Relaxed surfaces of Sc5GaS4 (I4/m)

Miller indices refer to the conventional cell with roughly a = 8.4 Å, c = 5.3 Å. A slab's termination, or an adsorbate's site, needn't be the most stable one. Unless it was free, the lattice is the bulk crystal's, which may come from another functional.

A (001) slab with N added as an adsorbate (3 Ga, 1 N, 12 S and 15 Sc atoms), relaxed in RPBE with the first 20 atoms held:
31
Lattice="8.4433 0 0 0 8.4433 0 0 0 20.2418" pbc="T T F"
Ga 4.222 4.222 5.961
S 5.908 0.838 6.1
S 0.838 2.535 6.1
S 7.605 5.908 6.1
S 2.535 7.605 6.1
Sc 0 0 6.302
Sc 3.371 1.676 6.358
Sc 6.768 3.371 6.358
Sc 1.676 5.072 6.358
Sc 5.072 6.768 6.358
Ga 0 0 8.871
Sc 5.908 0.838 8.871
S 3.391 1.673 8.871
Sc 0.838 2.535 8.871
S 6.77 3.391 8.871
Sc 4.222 4.222 8.871
S 1.673 5.052 8.871
Sc 7.605 5.908 8.871
S 5.052 6.77 8.871
Sc 2.535 7.605 8.871
Sc 0.062 0.012 11.431
Sc 1.536 5.135 11.372
Sc 5.075 6.84 11.354
S 6.044 0.69 11.476
Sc 3.52 1.83 11.587
S 0.812 2.573 11.626
Sc 6.539 3.33 11.604
S 7.549 5.924 11.645
S 2.551 7.671 11.61
Ga 4.042 4.506 12.047
N 4.869 2.879 12.62

A (001) slab (3 Ga, 12 S and 15 Sc atoms), relaxed in RPBE with the first 20 atoms held:
30
Lattice="8.4433 0 0 0 8.4433 0 0 0 20.2418" pbc="T T F"
Ga 4.222 4.222 5.961
S 5.908 0.838 6.1
S 0.838 2.535 6.1
S 7.605 5.908 6.1
S 2.535 7.605 6.1
Sc 0 0 6.302
Sc 3.371 1.676 6.358
Sc 6.768 3.371 6.358
Sc 1.676 5.072 6.358
Sc 5.072 6.768 6.358
Ga 0 0 8.871
Sc 5.908 0.838 8.871
S 3.391 1.673 8.871
Sc 0.838 2.535 8.871
S 6.77 3.391 8.871
Sc 4.222 4.222 8.871
S 1.673 5.052 8.871
Sc 7.605 5.908 8.871
S 5.052 6.77 8.871
Sc 2.535 7.605 8.871
Sc 3.382 1.662 11.385
Sc 6.782 3.358 11.385
Sc 1.691 5.06 11.384
Sc 5.084 6.752 11.385
Sc 0.015 8.429 11.436
S 5.922 0.821 11.642
S 0.849 2.521 11.64
S 7.624 5.894 11.64
S 2.547 7.594 11.638
Ga 4.234 4.208 11.796

A (310) slab with N added as an adsorbate (3 Ga, 1 N, 12 S and 15 Sc atoms), relaxed in RPBE with the first 20 atoms held:
31
Lattice="5.3418 0 0 2.6709 13.35 0 0 0 20.2717" pbc="T T F"
Ga 2.671 10.685 5.948
S 2.671 5.299 6.041
S 5.342 2.667 6.127
S 5.342 7.981 6.105
S 2.671 0.063 6.224
Sc 5.342 5.357 6.308
Sc 5.342 10.693 6.31
Sc 5.342 0.023 6.405
Sc 2.671 7.969 6.356
Sc 2.671 2.668 6.458
S 2.671 8.024 8.847
Sc 2.671 10.671 8.831
Sc 2.671 0.009 8.941
S 5.342 0.009 8.918
S 2.671 2.656 8.925
Sc 5.342 2.67 8.919
Sc 2.671 5.34 8.886
Ga 5.342 5.34 8.886
Sc 5.342 8.01 8.852
S 5.342 10.671 8.854
N 5.306 13.321 11.069
Sc 2.675 8.009 11.302
Sc 2.676 2.154 11.397
Sc 5.344 11.094 11.358
Sc 2.779 13.304 11.447
Sc 5.34 5.367 11.457
S 2.677 10.688 11.508
S 5.347 2.598 11.617
S 5.344 8.073 11.615
S 2.67 5.377 11.681
Ga 5.354 13.27 13.184

A (310) slab with N added as an adsorbate (3 Ga, 1 N, 12 S and 15 Sc atoms), relaxed in RPBE with the first 20 atoms held:
31
Lattice="5.3418 0 0 2.6709 13.35 0 0 0 20.2717" pbc="T T F"
Ga 2.671 10.685 5.948
S 2.671 5.299 6.041
S 5.342 2.667 6.127
S 5.342 7.981 6.105
S 2.671 0.063 6.224
Sc 5.342 5.357 6.308
Sc 5.342 10.693 6.31
Sc 5.342 0.023 6.405
Sc 2.671 7.969 6.356
Sc 2.671 2.668 6.458
S 2.671 8.024 8.847
Sc 2.671 10.671 8.831
Sc 2.671 0.009 8.941
S 5.342 0.009 8.918
S 2.671 2.656 8.925
Sc 5.342 2.67 8.919
Sc 2.671 5.34 8.886
Ga 5.342 5.34 8.886
Sc 5.342 8.01 8.852
S 5.342 10.671 8.854
Sc 2.737 7.966 11.297
Sc 2.559 2.842 11.393
S 2.857 10.49 11.416
Sc 5.322 5.356 11.469
S 5.23 2.749 11.643
S 5.407 8.013 11.64
Sc 5.531 10.783 11.567
Sc 7.622 13.339 11.611
S 2.668 5.407 11.765
Ga 2.29 0.208 12.036
N 6.231 12.273 12.645

A (310) slab (3 Ga, 12 S and 15 Sc atoms), relaxed in RPBE with the first 20 atoms held:
30
Lattice="5.3418 0 0 2.6709 13.35 0 0 0 20.2717" pbc="T T F"
Ga 2.671 10.685 5.948
S 2.671 5.299 6.041
S 5.342 2.667 6.127
S 5.342 7.981 6.105
S 2.671 0.063 6.224
Sc 5.342 5.357 6.308
Sc 5.342 10.693 6.31
Sc 5.342 0.023 6.405
Sc 2.671 7.969 6.356
Sc 2.671 2.668 6.458
S 2.671 8.024 8.847
Sc 2.671 10.671 8.831
Sc 2.671 0.009 8.941
S 5.342 0.009 8.918
S 2.671 2.656 8.925
Sc 5.342 2.67 8.919
Sc 2.671 5.34 8.886
Ga 5.342 5.34 8.886
Sc 5.342 8.01 8.852
S 5.342 10.671 8.854
Sc 2.672 8.01 11.308
Sc 2.67 2.709 11.413
Sc 5.341 10.652 11.366
Sc 5.341 5.324 11.462
S 2.671 10.617 11.547
Sc 2.671 13.338 11.464
S 5.342 8.013 11.646
S 5.342 2.697 11.671
S 2.67 5.379 11.733
Ga 5.342 13.342 11.823

A (001) slab (4 Ga, 16 S and 20 Sc atoms), relaxed in r2SCAN:
40
Lattice="8.3453 0 0 0 8.3453 0 0 0 22.8158" pbc="T T F"
Ga 4.173 4.173 7.179
S 5.842 0.82 7.383
S 0.82 2.503 7.383
S 7.525 5.842 7.383
S 2.503 7.525 7.383
Sc 0 0 7.623
Sc 3.334 1.674 7.608
Sc 6.672 3.334 7.608
Sc 1.674 5.011 7.608
Sc 5.011 6.672 7.608
Sc 4.173 4.173 9.992
Sc 5.84 0.835 10.101
S 3.351 1.658 10.11
Sc 0.835 2.505 10.101
S 6.687 3.351 10.11
S 1.658 4.994 10.11
Sc 7.511 5.84 10.101
S 4.994 6.687 10.11
Sc 2.505 7.511 10.101
Ga 0 0 10.169
Ga 4.173 4.173 12.646
S 5.831 0.822 12.706
Sc 3.338 1.668 12.715
S 0.822 2.514 12.706
Sc 6.678 3.338 12.715
Sc 1.668 5.007 12.715
S 7.524 5.831 12.706
Sc 5.007 6.678 12.715
S 2.514 7.524 12.706
Sc 0 0 12.824
Sc 5.846 0.838 15.208
Sc 0.838 2.499 15.208
Sc 4.173 4.173 15.193
Sc 7.507 5.846 15.208
Sc 2.499 7.507 15.208
S 3.353 1.67 15.432
S 6.676 3.353 15.432
S 1.67 4.993 15.432
S 4.993 6.676 15.432
Ga 0 0 15.637

A (310) slab (4 Ga, 16 S and 20 Sc atoms), relaxed in r2SCAN:
40
Lattice="5.2772 0 0 2.6386 13.195 0 0 0 22.8477" pbc="T T F"
Ga 2.639 10.539 7.224
S 2.639 5.249 7.334
S 2.639 0.062 7.404
S 5.277 2.638 7.367
S 5.277 7.888 7.423
Sc 5.277 5.297 7.603
Sc 5.277 10.549 7.578
Sc 2.639 13.192 7.613
Sc 2.639 2.636 7.702
Sc 2.639 7.886 7.661
Sc 2.639 10.556 10.02
S 5.277 0.01 10.116
Sc 5.277 2.64 10.115
Sc 2.639 5.272 10.111
Sc 5.277 7.919 10.113
S 5.277 10.548 10.12
Sc 5.277 13.191 10.056
S 2.639 2.609 10.156
Ga 5.277 5.278 10.15
S 2.639 7.933 10.196
Ga 2.639 0 12.698
Sc 5.277 0.006 12.736
Sc 2.639 2.638 12.733
S 5.277 2.669 12.691
S 2.639 5.268 12.731
S 5.277 7.925 12.728
S 2.639 10.54 12.652
Sc 5.277 10.554 12.735
Sc 5.277 5.282 12.792
Sc 2.639 7.917 12.828
Sc 5.277 2.642 15.146
Sc 2.639 5.281 15.235
Sc 2.639 10.587 15.187
Sc 5.277 13.176 15.245
Sc 5.277 7.924 15.269
S 5.277 5.216 15.444
S 5.277 10.586 15.424
S 5.277 0.029 15.514
S 2.639 2.64 15.481
Ga 2.639 7.934 15.624
